Relaxed point defects in MoPt3Si4 (Pnma)

Each is one defect in a periodic cell, named by the atoms that it adds and removes. Nearby atoms may have rearranged, and its site needn't be the most stable one. Unless it was free, the lattice is the bulk crystal's, which may come from another functional.

Sb in place of one Mo atom (Mo15Pt48SbSi64), relaxed in r2SCAN:
128
Lattice="5.5312 -6.9983 0 0 13.9967 0 0 0 24.4418" pbc="T T T"
Si 3.711 -2.617 0.422
Si 3.711 4.367 0.422
Si 3.72 0.875 0.452
Si 3.717 7.873 0.464
Pt 5.512 -4.322 1.094
Pt 5.512 6.071 1.094
Pt 5.492 -0.872 1.154
Pt 5.492 2.621 1.154
Pt 2.75 -0.873 1.813
Pt 2.75 2.623 1.813
Pt 2.707 6.097 1.766
Pt 2.707 9.65 1.766
Si 1.029 0.875 2.379
Si 0.858 4.423 2.686
Si 0.728 7.873 2.652
Si 0.858 11.323 2.686
Si 4.465 -4.038 3.384
Si 4.465 5.788 3.384
Si 4.461 -0.843 3.596
Si 4.461 2.593 3.596
Pt 2.575 7.873 4.06
Pt 2.718 -2.58 4.185
Pt 2.677 0.875 4.173
Pt 2.718 4.329 4.185
Sb 5.16 -6.124 4.612
Mo 5.486 0.875 5.156
Mo 0.008 4.451 5.194
Mo 0.008 11.295 5.194
Si 1.839 6.157 5.547
Si 1.839 9.589 5.547
Si 1.753 -0.872 5.673
Si 1.753 2.622 5.673
Si 4.611 -0.858 6.744
Si 4.611 2.607 6.744
Si 4.786 -4.368 6.795
Si 4.786 6.118 6.795
Mo 2.852 -2.659 7.131
Mo 2.849 0.875 7.145
Mo 2.852 4.409 7.131
Mo 2.868 7.873 7.09
Pt 0.071 4.442 8.139
Pt 0.068 7.873 8.116
Pt 0.071 11.304 8.139
Pt 0.09 0.875 8.184
Si 1.819 -0.893 8.685
Si 1.819 2.643 8.685
Si 1.847 6.154 8.691
Si 1.847 9.592 8.691
Si 3.694 -2.631 9.573
Si 3.695 0.875 9.578
Si 3.694 4.38 9.573
Si 3.706 7.873 9.568
Pt 0.076 2.66 10.45
Pt 0.076 13.087 10.45
Pt 0.078 6.153 10.454
Pt 0.078 9.593 10.454
Pt 2.836 -0.883 11.066
Pt 2.836 2.632 11.066
Pt 2.841 6.131 11.07
Pt 2.841 9.616 11.07
Si 1.028 0.875 11.754
Si 1.038 4.394 11.778
Si 1.043 7.873 11.794
Si 1.038 11.352 11.778
Si 4.593 -4.364 12.719
Si 4.58 -0.868 12.72
Si 4.58 2.618 12.72
Si 4.593 6.114 12.719
Pt 2.788 -2.629 13.426
Pt 2.778 0.875 13.415
Pt 2.788 4.379 13.426
Pt 2.793 7.873 13.432
Pt 0.019 0.875 14.047
Pt 0.02 4.384 14.059
Pt 0.016 7.873 14.067
Pt 0.02 11.362 14.059
Si 1.905 -0.875 14.909
Si 1.905 2.624 14.909
Si 1.907 6.126 14.918
Si 1.907 9.621 14.918
Si 3.781 -2.623 15.792
Si 3.778 0.875 15.79
Si 3.781 4.373 15.792
Si 3.786 7.873 15.792
Pt 5.531 -0.875 16.372
Pt 0.001 2.627 16.366
Pt 5.531 2.625 16.372
Pt 0.001 13.119 16.366
Mo 2.754 -0.875 17.357
Mo 2.754 2.624 17.357
Mo 2.756 6.123 17.36
Mo 2.756 9.624 17.36
Si 0.939 0.875 17.734
Si 0.942 4.374 17.739
Si 0.943 7.873 17.739
Si 0.942 11.372 17.739
Si 3.688 -2.623 18.926
Si 3.691 0.875 18.919
Si 3.688 4.373 18.926
Si 3.688 7.873 18.927
Mo 5.494 -4.374 19.292
Mo 5.495 -0.874 19.29
Mo 5.495 2.624 19.29
Mo 5.494 6.124 19.292
Pt 2.734 -0.871 20.285
Pt 2.734 2.621 20.285
Pt 2.736 6.125 20.288
Pt 2.736 9.622 20.288
Si 0.972 0.875 20.861
Si 0.97 4.374 20.858
Si 0.975 7.873 20.86
Si 0.97 11.372 20.858
Si 4.63 -4.376 21.741
Si 4.629 -0.868 21.728
Si 4.629 2.617 21.728
Si 4.63 6.125 21.741
Pt 2.713 -2.627 22.599
Pt 2.708 0.875 22.613
Pt 2.713 4.377 22.599
Pt 2.707 7.873 22.611
Pt 5.469 -6.124 23.24
Pt 5.475 -2.603 23.215
Pt 5.467 0.875 23.231
Pt 5.475 4.353 23.215
Si 1.75 -0.884 23.929
Si 1.75 2.634 23.929
Si 1.72 6.126 23.931
Si 1.72 9.62 23.931

Sb in place of one Pt atom (Mo16Pt47SbSi64), relaxed in r2SCAN:
128
Lattice="5.5312 -6.9983 0 0 13.9967 0 0 0 24.4418" pbc="T T T"
Si 3.755 -2.654 0.482
Si 3.755 4.404 0.482
Si 3.745 7.873 0.474
Si 3.932 0.875 0.705
Pt 0.017 2.609 1.214
Pt 0.035 6.08 1.191
Pt 0.035 9.667 1.191
Pt 0.017 13.138 1.214
Pt 2.794 -0.896 1.849
Pt 2.794 2.645 1.849
Pt 2.785 6.149 1.832
Pt 2.785 9.597 1.832
Si 0.87 0.875 2.719
Si 0.881 4.361 2.724
Si 0.889 7.873 2.694
Si 0.881 11.385 2.724
Si 4.53 -4.382 3.588
Si 4.536 -0.884 3.594
Si 4.536 2.634 3.594
Si 4.53 6.132 3.588
Pt 2.78 0.875 4.15
Pt 2.779 -2.64 4.164
Pt 2.779 4.389 4.164
Pt 2.778 7.873 4.168
Mo 0.026 7.873 5.147
Mo 0.026 0.875 5.158
Mo 0.021 4.368 5.156
Mo 0.021 11.378 5.156
Si 1.84 -0.874 5.527
Si 1.84 2.624 5.527
Si 1.83 6.125 5.541
Si 1.83 9.621 5.541
Si 4.602 -4.375 6.724
Si 4.601 -0.873 6.718
Si 4.601 2.622 6.718
Si 4.602 6.125 6.724
Mo 2.793 -2.625 7.093
Mo 2.788 0.875 7.091
Mo 2.793 4.374 7.093
Mo 2.79 7.873 7.097
Pt 0.016 0.875 8.089
Pt 0.016 4.376 8.086
Pt 0.015 7.873 8.084
Pt 0.016 11.37 8.086
Si 1.772 -0.876 8.664
Si 1.772 2.625 8.664
Si 1.774 6.123 8.667
Si 1.774 9.623 8.667
Si 3.65 -2.624 9.543
Si 3.649 0.875 9.54
Si 3.65 4.374 9.543
Si 3.651 7.873 9.545
Pt 0.022 2.626 10.406
Pt 0.021 6.124 10.405
Pt 0.021 9.622 10.405
Pt 0.022 13.12 10.406
Pt 2.786 -0.875 11.036
Pt 2.786 2.624 11.036
Pt 2.786 6.124 11.038
Pt 2.786 9.623 11.038
Si 0.99 0.875 11.741
Si 0.989 4.375 11.741
Si 0.988 7.873 11.74
Si 0.989 11.371 11.741
Si 4.543 -4.374 12.688
Si 4.54 -0.874 12.686
Si 4.54 2.624 12.686
Si 4.543 6.123 12.688
Pt 2.743 -2.626 13.393
Pt 2.743 0.875 13.395
Pt 2.743 4.376 13.393
Pt 2.743 7.873 13.392
Pt 5.508 -6.124 14.024
Pt 5.508 -2.621 14.022
Pt 5.507 0.875 14.02
Pt 5.508 4.371 14.022
Si 1.879 -0.876 14.886
Si 1.879 2.626 14.886
Si 1.879 6.125 14.886
Si 1.879 9.621 14.886
Si 3.757 -2.62 15.762
Si 3.758 0.875 15.763
Si 3.757 4.37 15.762
Si 3.754 7.873 15.761
Pt 5.511 -4.371 16.341
Pt 5.514 -0.87 16.344
Pt 5.514 2.619 16.344
Pt 5.511 6.12 16.341
Mo 2.732 -0.872 17.338
Mo 2.732 2.622 17.338
Mo 2.741 6.122 17.335
Mo 2.741 9.624 17.335
Si 0.925 0.875 17.696
Si 0.93 4.379 17.698
Si 0.924 7.873 17.719
Si 0.93 11.367 17.698
Si 3.686 -2.617 18.9
Si 3.699 0.875 18.894
Si 3.686 4.367 18.9
Si 3.688 7.873 18.895
Mo 5.5 -4.357 19.267
Mo 5.502 -0.884 19.29
Mo 5.502 2.634 19.29
Mo 5.5 6.107 19.267
Pt 2.768 -0.862 20.319
Pt 2.768 2.612 20.319
Pt 2.743 6.125 20.263
Pt 2.743 9.621 20.263
Si 0.805 0.875 20.801
Si 1.027 4.352 20.858
Si 0.995 7.873 20.853
Si 1.027 11.394 20.858
Si 4.618 -4.354 21.736
Si 4.765 -0.975 21.713
Si 4.765 2.725 21.713
Si 4.618 6.104 21.736
Pt 2.776 -2.681 22.603
Sb 2.729 0.875 22.629
Pt 2.776 4.43 22.603
Pt 2.687 7.873 22.622
Pt 5.418 -6.124 23.18
Pt 5.48 0.875 23.24
Pt 5.53 -2.674 23.278
Pt 5.53 4.424 23.278
Si 1.775 6.128 23.977
Si 1.775 9.618 23.977
Si 1.773 -1.021 24.061
Si 1.773 2.771 24.061

Sb in place of one Si atom (Mo16Pt48SbSi63), relaxed in r2SCAN:
128
Lattice="5.5312 -6.9983 0 0 13.9967 0 0 0 24.4418" pbc="T T T"
Si 3.743 -2.631 0.429
Si 3.743 4.381 0.429
Si 3.763 0.875 0.463
Si 3.753 7.873 0.46
Pt 5.507 -4.232 1.075
Pt 5.507 5.982 1.075
Pt 0.042 6.149 1.177
Pt 0.042 9.597 1.177
Pt 2.829 -0.919 1.791
Pt 2.829 2.668 1.791
Pt 2.781 6.126 1.816
Pt 2.781 9.621 1.816
Sb 0.899 0.875 2.622
Si 0.874 4.39 2.684
Si 0.897 7.873 2.692
Si 0.874 11.357 2.684
Si 4.442 -4.31 3.624
Si 4.562 -0.874 3.568
Si 4.562 2.624 3.568
Si 4.442 6.059 3.624
Pt 2.757 -2.585 4.157
Pt 2.757 4.335 4.157
Pt 2.788 7.873 4.154
Pt 2.873 0.875 4.257
Mo 0.007 0.875 5.187
Mo 0.02 4.378 5.153
Mo 0.053 7.873 5.155
Mo 0.02 11.368 5.153
Si 1.845 6.115 5.532
Si 1.845 9.631 5.532
Si 1.817 -0.868 5.582
Si 1.817 2.617 5.582
Si 4.605 -4.371 6.739
Si 4.613 -0.875 6.727
Si 4.613 2.624 6.727
Si 4.605 6.12 6.739
Mo 2.794 -2.621 7.108
Mo 2.798 0.875 7.133
Mo 2.794 4.37 7.108
Mo 2.796 7.873 7.099
Pt 0.017 0.875 8.103
Pt 0.021 4.374 8.096
Pt 0.025 7.873 8.095
Pt 0.021 11.372 8.096
Si 1.781 -0.877 8.689
Si 1.781 2.626 8.689
Si 1.776 6.125 8.676
Si 1.776 9.622 8.676
Si 3.656 -2.624 9.557
Si 3.661 0.875 9.565
Si 3.656 4.374 9.557
Si 3.65 7.873 9.554
Pt 0.025 2.623 10.42
Pt 0.025 6.123 10.419
Pt 0.025 9.623 10.419
Pt 0.025 13.123 10.42
Pt 2.789 6.124 11.048
Pt 2.789 9.622 11.048
Pt 2.791 -0.877 11.057
Pt 2.791 2.627 11.057
Si 0.994 0.875 11.757
Si 0.992 4.373 11.756
Si 0.992 7.873 11.754
Si 0.992 11.373 11.756
Si 4.543 -4.375 12.702
Si 4.546 -0.876 12.704
Si 4.546 2.626 12.704
Si 4.543 6.125 12.702
Pt 2.747 -2.627 13.408
Pt 2.747 0.875 13.409
Pt 2.747 4.377 13.408
Pt 2.746 7.873 13.406
Pt 5.511 -6.124 14.038
Pt 5.512 -2.626 14.038
Pt 5.512 0.875 14.037
Pt 5.512 4.376 14.038
Si 1.882 -0.875 14.902
Si 1.882 2.625 14.902
Si 1.884 6.124 14.902
Si 1.884 9.622 14.902
Si 3.76 -2.625 15.779
Si 3.759 0.875 15.779
Si 3.76 4.375 15.779
Si 3.76 7.873 15.779
Pt 5.516 -4.374 16.359
Pt 5.515 -0.875 16.355
Pt 5.515 2.625 16.355
Pt 5.516 6.124 16.359
Mo 2.741 -0.876 17.35
Mo 2.741 2.625 17.35
Mo 2.742 6.124 17.35
Mo 2.742 9.622 17.35
Si 0.929 0.875 17.727
Si 0.93 4.374 17.725
Si 0.931 7.873 17.721
Si 0.93 11.372 17.725
Si 3.695 -2.624 18.914
Si 3.69 0.875 18.912
Si 3.695 4.374 18.914
Si 3.698 7.873 18.912
Mo 5.506 -4.373 19.291
Mo 5.503 -0.87 19.286
Mo 5.503 2.62 19.286
Mo 5.506 6.122 19.291
Pt 2.745 -0.875 20.285
Pt 2.745 2.625 20.285
Pt 2.75 6.126 20.285
Pt 2.75 9.621 20.285
Si 0.988 0.875 20.867
Si 0.991 4.383 20.854
Si 0.995 7.873 20.856
Si 0.991 11.364 20.854
Si 4.649 -4.368 21.739
Si 4.645 -0.854 21.724
Si 4.645 2.604 21.724
Si 4.649 6.117 21.739
Pt 2.739 -2.629 22.608
Pt 2.733 0.875 22.617
Pt 2.739 4.379 22.608
Pt 2.732 7.873 22.615
Pt 5.486 -6.124 23.241
Pt 5.505 -2.577 23.206
Pt 5.505 0.875 23.237
Pt 5.505 4.327 23.206
Si 1.769 -0.884 23.937
Si 1.769 2.633 23.937
Si 1.778 6.129 23.952
Si 1.778 9.618 23.952

Al in place of one Mo atom (AlMo15Pt48Si64), relaxed in r2SCAN:
128
Lattice="5.5312 -6.9983 0 0 13.9967 0 0 0 24.4418" pbc="T T T"
Si 3.704 -2.605 0.473
Si 3.694 0.875 0.471
Si 3.704 4.354 0.473
Si 3.707 7.873 0.465
Pt 5.492 -4.337 1.121
Pt 5.492 6.087 1.121
Pt 5.481 -0.857 1.171
Pt 5.481 2.607 1.171
Pt 2.717 -0.851 1.838
Pt 2.717 2.601 1.838
Pt 2.708 6.106 1.795
Pt 2.708 9.64 1.795
Si 0.78 0.875 2.611
Si 0.838 4.403 2.682
Si 0.802 7.873 2.677
Si 0.838 11.343 2.682
Si 4.494 -4.259 3.463
Si 4.494 6.008 3.463
Si 4.451 -0.848 3.572
Si 4.451 2.598 3.572
Pt 2.725 7.873 4.094
Pt 2.732 -2.606 4.162
Pt 2.552 0.875 4.217
Pt 2.732 4.356 4.162
Al 5.249 -6.124 4.896
Mo 5.488 0.875 5.123
Mo 5.523 -2.58 5.151
Mo 5.523 4.33 5.151
Si 1.839 6.153 5.512
Si 1.839 9.593 5.512
Si 1.776 -0.905 5.623
Si 1.776 2.655 5.623
Si 4.631 -0.863 6.722
Si 4.631 2.612 6.722
Si 4.729 -4.346 6.751
Si 4.729 6.095 6.751
Mo 2.901 7.873 7.047
Mo 2.857 -2.649 7.103
Mo 2.863 0.875 7.127
Mo 2.857 4.399 7.103
Pt 0.108 0.875 8.083
Pt 0.079 4.415 8.106
Pt 0.088 7.873 8.089
Pt 0.079 11.331 8.106
Si 1.839 -0.886 8.668
Si 1.839 2.636 8.668
Si 1.854 6.153 8.666
Si 1.854 9.593 8.666
Si 3.736 7.873 9.527
Si 3.709 -2.628 9.553
Si 3.713 0.875 9.555
Si 3.709 4.378 9.553
Pt 0.088 2.635 10.417
Pt 0.089 6.145 10.427
Pt 0.089 9.602 10.427
Pt 0.088 13.111 10.417
Pt 2.848 -0.881 11.05
Pt 2.848 2.631 11.05
Pt 2.852 6.13 11.043
Pt 2.852 9.616 11.043
Si 1.041 0.875 11.75
Si 1.047 4.384 11.754
Si 1.051 7.873 11.771
Si 1.047 11.363 11.754
Si 4.597 -4.372 12.7
Si 4.59 -0.872 12.703
Si 4.59 2.621 12.703
Si 4.597 6.121 12.7
Pt 2.791 -2.631 13.413
Pt 2.789 0.875 13.407
Pt 2.791 4.38 13.413
Pt 2.797 7.873 13.415
Pt 0.024 0.875 14.038
Pt 0.023 4.377 14.04
Pt 0.022 7.873 14.049
Pt 0.023 11.37 14.04
Si 1.911 -0.875 14.905
Si 1.911 2.625 14.905
Si 1.912 6.126 14.91
Si 1.912 9.62 14.91
Si 3.789 -2.625 15.786
Si 3.787 0.875 15.785
Si 3.789 4.375 15.786
Si 3.791 7.873 15.787
Pt 0.006 2.626 16.363
Pt 0.005 6.121 16.365
Pt 0.005 9.625 16.365
Pt 0.006 13.121 16.363
Mo 2.759 -0.875 17.355
Mo 2.759 2.624 17.355
Mo 2.76 6.123 17.359
Mo 2.76 9.623 17.359
Si 0.942 0.875 17.74
Si 0.943 4.373 17.742
Si 0.942 7.873 17.739
Si 0.943 11.373 17.742
Si 3.685 -2.624 18.931
Si 3.687 0.875 18.925
Si 3.685 4.374 18.931
Si 3.683 7.873 18.934
Mo 5.49 -4.375 19.298
Mo 5.491 -0.875 19.295
Mo 5.491 2.624 19.295
Mo 5.49 6.124 19.298
Pt 2.73 -0.874 20.293
Pt 2.73 2.624 20.293
Pt 2.732 6.122 20.299
Pt 2.732 9.624 20.299
Si 0.965 0.875 20.873
Si 0.964 4.374 20.874
Si 0.965 7.873 20.871
Si 0.964 11.372 20.874
Si 4.622 -0.868 21.739
Si 4.622 2.618 21.739
Si 4.622 -4.372 21.755
Si 4.622 6.121 21.755
Pt 2.696 -2.621 22.633
Pt 2.701 0.875 22.623
Pt 2.696 4.37 22.633
Pt 2.693 7.873 22.625
Pt 5.46 -6.124 23.249
Pt 5.455 -2.6 23.232
Pt 5.456 0.875 23.243
Pt 5.455 4.35 23.232
Si 1.732 -0.872 23.962
Si 1.732 2.621 23.962
Si 1.715 6.124 23.957
Si 1.715 9.622 23.957

Al in place of one Pt atom (AlMo16Pt47Si64), relaxed in r2SCAN:
128
Lattice="5.5312 -6.9983 0 0 13.9967 0 0 0 24.4418" pbc="T T T"
Si 3.669 0.875 0.45
Si 3.753 -2.627 0.486
Si 3.753 4.376 0.486
Si 3.754 7.873 0.454
Pt 0.01 2.613 1.189
Pt 0.012 6.134 1.175
Pt 0.012 9.613 1.175
Pt 0.01 13.133 1.189
Pt 2.779 6.138 1.812
Pt 2.779 9.609 1.812
Pt 2.775 -0.895 1.861
Pt 2.775 2.645 1.861
Si 0.879 0.875 2.704
Si 0.883 4.376 2.676
Si 0.868 7.873 2.684
Si 0.883 11.37 2.676
Si 4.522 -4.381 3.569
Si 4.531 -0.873 3.562
Si 4.531 2.623 3.562
Si 4.522 6.13 3.569
Pt 2.767 7.873 4.15
Pt 2.769 -2.643 4.158
Pt 2.774 0.875 4.157
Pt 2.769 4.393 4.158
Mo 0.015 0.875 5.145
Mo 0.012 4.373 5.132
Mo 0.015 7.873 5.14
Mo 0.012 11.374 5.132
Si 1.832 -0.879 5.519
Si 1.832 2.628 5.519
Si 1.822 6.127 5.531
Si 1.822 9.619 5.531
Si 4.599 -4.374 6.708
Si 4.597 -0.875 6.708
Si 4.597 2.625 6.708
Si 4.599 6.124 6.708
Mo 2.789 -2.626 7.088
Mo 2.786 0.875 7.087
Mo 2.789 4.376 7.088
Mo 2.788 7.873 7.089
Pt 0.014 0.875 8.081
Pt 0.013 4.374 8.077
Pt 0.012 7.873 8.079
Pt 0.013 11.372 8.077
Si 1.772 -0.876 8.662
Si 1.772 2.626 8.662
Si 1.772 6.124 8.664
Si 1.772 9.623 8.664
Si 3.651 -2.625 9.541
Si 3.649 0.875 9.541
Si 3.651 4.375 9.541
Si 3.652 7.873 9.541
Pt 0.025 2.625 10.407
Pt 0.025 6.123 10.407
Pt 0.025 9.624 10.407
Pt 0.025 13.121 10.407
Pt 2.791 -0.876 11.041
Pt 2.791 2.625 11.041
Pt 2.79 6.125 11.041
Pt 2.79 9.621 11.041
Si 0.995 0.875 11.747
Si 0.995 4.374 11.747
Si 0.993 7.873 11.747
Si 0.995 11.372 11.747
Si 4.545 -4.375 12.694
Si 4.543 -0.876 12.694
Si 4.543 2.625 12.694
Si 4.545 6.125 12.694
Pt 2.746 -2.629 13.405
Pt 2.746 0.875 13.405
Pt 2.746 4.379 13.405
Pt 2.745 7.873 13.407
Pt 5.511 -6.124 14.033
Pt 5.511 -2.625 14.032
Pt 5.511 0.875 14.028
Pt 5.511 4.375 14.032
Si 1.885 -0.877 14.901
Si 1.885 2.627 14.901
Si 1.889 6.124 14.905
Si 1.889 9.622 14.905
Si 3.767 -2.622 15.783
Si 3.768 0.875 15.776
Si 3.767 4.372 15.783
Si 3.762 7.873 15.783
Pt 5.519 -4.375 16.359
Pt 5.523 -0.872 16.357
Pt 5.523 2.622 16.357
Pt 5.519 6.125 16.359
Mo 2.743 -0.873 17.355
Mo 2.743 2.623 17.355
Mo 2.748 6.118 17.362
Mo 2.748 9.628 17.362
Si 0.933 0.875 17.729
Si 0.935 4.371 17.723
Si 0.939 7.873 17.729
Si 0.935 11.375 17.723
Si 3.742 0.875 18.882
Si 3.689 7.873 18.927
Si 3.676 -2.607 18.951
Si 3.676 4.356 18.951
Mo 5.5 -4.362 19.292
Mo 5.516 -0.889 19.299
Mo 5.516 2.639 19.299
Mo 5.5 6.112 19.292
Pt 2.761 -0.778 20.349
Pt 2.761 2.527 20.349
Pt 2.751 6.119 20.308
Pt 2.751 9.627 20.308
Si 0.887 0.875 20.852
Si 1.028 4.344 20.873
Si 1.002 7.873 20.87
Si 1.028 11.402 20.873
Si 4.733 -0.948 21.721
Si 4.733 2.698 21.721
Si 4.637 -4.362 21.765
Si 4.637 6.111 21.765
Al 2.862 0.875 22.475
Pt 2.748 -2.58 22.634
Pt 2.748 4.329 22.634
Pt 2.722 7.873 22.653
Pt 0.022 0.875 23.199
Pt 5.415 0.875 23.19
Pt 5.509 -2.643 23.272
Pt 5.509 4.392 23.272
Si 1.79 -0.843 24.011
Si 1.79 2.592 24.011
Si 1.767 6.102 23.961
Si 1.767 9.644 23.961

Al in place of one Si atom (AlMo16Pt48Si63), relaxed in r2SCAN:
128
Lattice="5.5312 -6.9983 0 0 13.9967 0 0 0 24.4418" pbc="T T T"
Si 3.757 -2.623 0.474
Si 3.756 0.876 0.475
Si 3.757 4.375 0.474
Si 3.757 7.874 0.475
Pt 0.023 2.624 1.183
Pt 0.023 6.125 1.182
Pt 0.023 9.623 1.182
Pt 0.023 13.124 1.183
Pt 2.788 -0.875 1.813
Pt 2.788 2.627 1.813
Pt 2.788 6.124 1.813
Pt 2.788 9.624 1.813
Si 0.882 0.876 2.685
Si 0.883 4.375 2.682
Si 0.885 7.874 2.682
Si 0.883 11.373 2.682
Si 4.535 -4.373 3.564
Si 4.534 -0.874 3.56
Si 4.534 2.625 3.56
Si 4.535 6.124 3.564
Pt 2.777 -2.624 4.143
Pt 2.776 0.876 4.143
Pt 2.777 4.376 4.143
Pt 2.779 7.874 4.144
Mo 0.022 0.876 5.139
Mo 0.02 4.378 5.133
Mo 0.022 7.874 5.131
Mo 0.02 11.37 5.133
Si 1.832 -0.874 5.516
Si 1.831 2.626 5.517
Si 1.833 6.127 5.519
Si 1.833 9.622 5.519
Si 4.604 -4.372 6.709
Si 4.587 -0.863 6.693
Si 4.587 2.615 6.693
Si 4.604 6.124 6.709
Mo 2.786 -2.626 7.081
Mo 2.775 0.876 7.086
Mo 2.786 4.377 7.081
Mo 2.788 7.874 7.085
Pt 0.009 0.876 8.086
Pt 0.017 4.399 8.05
Pt 0.005 7.874 8.077
Pt 0.017 11.349 8.05
Si 1.765 -0.879 8.672
Si 1.765 2.631 8.672
Si 1.775 6.132 8.662
Si 1.775 9.616 8.662
Si 3.648 -2.625 9.525
Si 3.648 4.376 9.525
Si 3.642 0.876 9.55
Si 3.667 7.874 9.551
Pt 5.528 -4.283 10.375
Pt 5.528 6.034 10.375
Pt 0.032 6.116 10.413
Pt 0.032 9.632 10.413
Pt 2.801 -0.89 11.034
Pt 2.801 2.642 11.034
Pt 2.788 6.13 11.044
Pt 2.788 9.619 11.044
Al 0.986 0.876 11.695
Si 1.003 7.874 11.745
Si 1.007 4.373 11.761
Si 1.007 11.375 11.761
Si 4.568 -4.379 12.684
Si 4.542 -0.867 12.699
Si 4.542 2.619 12.699
Si 4.568 6.131 12.684
Pt 2.754 -2.625 13.413
Pt 2.776 0.876 13.431
Pt 2.754 4.377 13.413
Pt 2.755 7.874 13.415
Pt 5.516 -2.617 14.041
Pt 5.516 4.369 14.041
Pt 0.006 7.874 14.037
Pt 5.515 -6.122 14.053
Si 1.879 -0.865 14.899
Si 1.879 2.617 14.899
Si 1.889 6.124 14.908
Si 1.889 9.624 14.909
Si 3.762 -2.62 15.784
Si 3.769 0.876 15.784
Si 3.762 4.371 15.784
Si 3.769 7.874 15.788
Pt 5.521 -4.367 16.373
Pt 5.523 -0.872 16.372
Pt 5.523 2.624 16.372
Pt 5.521 6.119 16.373
Mo 2.748 -0.874 17.363
Mo 2.748 2.626 17.363
Mo 2.749 6.124 17.363
Mo 2.749 9.625 17.363
Si 0.933 0.876 17.734
Si 0.937 4.377 17.742
Si 0.937 7.874 17.741
Si 0.937 11.372 17.742
Si 3.699 -2.623 18.928
Si 3.697 0.876 18.927
Si 3.699 4.374 18.928
Si 3.699 7.874 18.929
Mo 5.51 -4.372 19.306
Mo 5.51 -0.873 19.308
Mo 5.51 2.625 19.308
Mo 5.51 6.124 19.306
Pt 2.753 -0.873 20.301
Pt 2.753 2.625 20.301
Pt 2.754 6.124 20.302
Pt 2.754 9.624 20.302
Si 0.996 0.876 20.88
Si 0.996 4.375 20.881
Si 0.997 7.874 20.881
Si 0.996 11.373 20.881
Si 4.649 -4.373 21.761
Si 4.648 -0.874 21.761
Si 4.648 2.625 21.761
Si 4.649 6.124 21.761
Pt 2.743 -2.623 22.63
Pt 2.743 0.876 22.631
Pt 2.743 4.375 22.63
Pt 2.742 7.874 22.631
Pt 5.508 -6.123 23.26
Pt 5.509 -2.623 23.26
Pt 5.508 0.876 23.259
Pt 5.509 4.375 23.26
Si 1.774 -0.873 23.968
Si 1.774 2.625 23.969
Si 1.775 6.124 23.968
Si 1.775 9.624 23.968

Mg in place of one Mo atom (MgMo15Pt48Si64), relaxed in r2SCAN:
128
Lattice="5.5312 -6.9983 0 0 13.9967 0 0 0 24.4418" pbc="T T T"
Si 3.748 -2.61 0.472
Si 3.735 0.877 0.461
Si 3.747 4.363 0.471
Si 3.751 7.874 0.459
Pt 0.006 2.661 1.128
Pt 0.006 13.08 1.124
Pt 5.53 -0.846 1.173
Pt 5.529 2.595 1.172
Pt 2.775 -0.855 1.818
Pt 2.774 2.611 1.818
Pt 2.755 6.118 1.796
Pt 2.754 9.633 1.795
Si 0.849 0.871 2.609
Si 0.881 4.398 2.67
Si 0.878 7.874 2.688
Si 0.88 11.349 2.67
Si 4.533 -4.304 3.485
Si 4.538 6.061 3.483
Si 4.515 -0.866 3.565
Si 4.514 2.619 3.565
Pt 2.777 -2.63 4.135
Pt 2.778 4.386 4.135
Pt 2.821 7.876 4.109
Pt 2.67 0.876 4.153
Mg 5.476 -6.121 5.141
Mo 0.034 4.384 5.149
Mo 0.01 7.875 5.137
Mo 0.034 11.367 5.15
Si 1.875 -0.927 5.543
Si 1.877 2.682 5.541
Si 1.866 6.152 5.508
Si 1.866 9.599 5.508
Si 4.621 -0.868 6.71
Si 4.622 2.622 6.711
Si 4.634 -4.299 6.786
Si 4.633 6.053 6.784
Mo 2.802 -2.631 7.116
Mo 2.826 0.877 7.092
Mo 2.802 4.384 7.116
Mo 2.814 7.875 7.083
Pt 0.041 0.877 8.046
Pt 0.035 4.424 8.122
Pt 0.032 7.875 8.099
Pt 0.035 11.327 8.122
Si 1.774 -0.863 8.656
Si 1.774 2.617 8.656
Si 1.797 6.149 8.685
Si 1.796 9.601 8.684
Si 3.655 0.876 9.548
Si 3.69 7.875 9.538
Si 3.656 -2.616 9.559
Si 3.657 4.368 9.559
Pt 0.038 2.626 10.415
Pt 0.037 6.145 10.437
Pt 0.038 9.605 10.437
Pt 0.038 13.123 10.415
Pt 2.799 -0.871 11.05
Pt 2.799 2.624 11.05
Pt 2.806 6.125 11.05
Pt 2.806 9.624 11.05
Si 0.998 0.876 11.753
Si 1.004 4.379 11.753
Si 1.009 7.875 11.775
Si 1.004 11.37 11.753
Si 4.557 -4.37 12.702
Si 4.549 -0.869 12.708
Si 4.549 2.621 12.708
Si 4.557 6.122 12.702
Pt 2.754 -2.625 13.411
Pt 2.753 0.876 13.411
Pt 2.754 4.376 13.411
Pt 2.761 7.874 13.414
Pt 5.522 -6.123 14.039
Pt 5.52 -2.621 14.04
Pt 5.52 4.373 14.04
Pt 5.521 0.876 14.053
Si 1.889 -0.874 14.907
Si 1.889 2.626 14.907
Si 1.889 6.125 14.909
Si 1.889 9.623 14.909
Si 3.767 -2.624 15.786
Si 3.765 0.875 15.788
Si 3.767 4.375 15.786
Si 3.768 7.874 15.788
Pt 5.522 -4.373 16.365
Pt 5.521 -0.877 16.366
Pt 5.521 2.628 16.366
Pt 5.522 6.124 16.365
Mo 2.746 -0.874 17.358
Mo 2.746 2.625 17.358
Mo 2.747 6.124 17.359
Mo 2.747 9.624 17.359
Si 0.934 0.875 17.737
Si 0.934 4.373 17.739
Si 0.933 7.874 17.736
Si 0.934 11.374 17.738
Si 3.693 -2.625 18.927
Si 3.694 0.875 18.923
Si 3.693 4.375 18.927
Si 3.692 7.873 18.927
Mo 5.502 -4.375 19.301
Mo 5.503 -0.874 19.298
Mo 5.503 2.624 19.297
Mo 5.503 6.125 19.301
Pt 2.745 -0.875 20.294
Pt 2.745 2.626 20.294
Pt 2.747 6.125 20.298
Pt 2.747 9.623 20.298
Si 0.987 0.875 20.874
Si 0.987 4.375 20.873
Si 0.986 7.873 20.87
Si 0.987 11.371 20.873
Si 4.642 -0.869 21.741
Si 4.642 2.618 21.74
Si 4.643 -4.372 21.757
Si 4.643 6.12 21.757
Pt 2.73 -2.625 22.63
Pt 2.738 0.876 22.618
Pt 2.73 4.377 22.63
Pt 2.728 7.874 22.619
Pt 5.498 -6.124 23.25
Pt 5.492 -2.599 23.233
Pt 5.496 0.874 23.238
Pt 5.492 4.346 23.232
Si 1.769 -0.873 23.958
Si 1.768 2.624 23.959
Si 1.759 6.128 23.961
Si 1.759 9.62 23.96
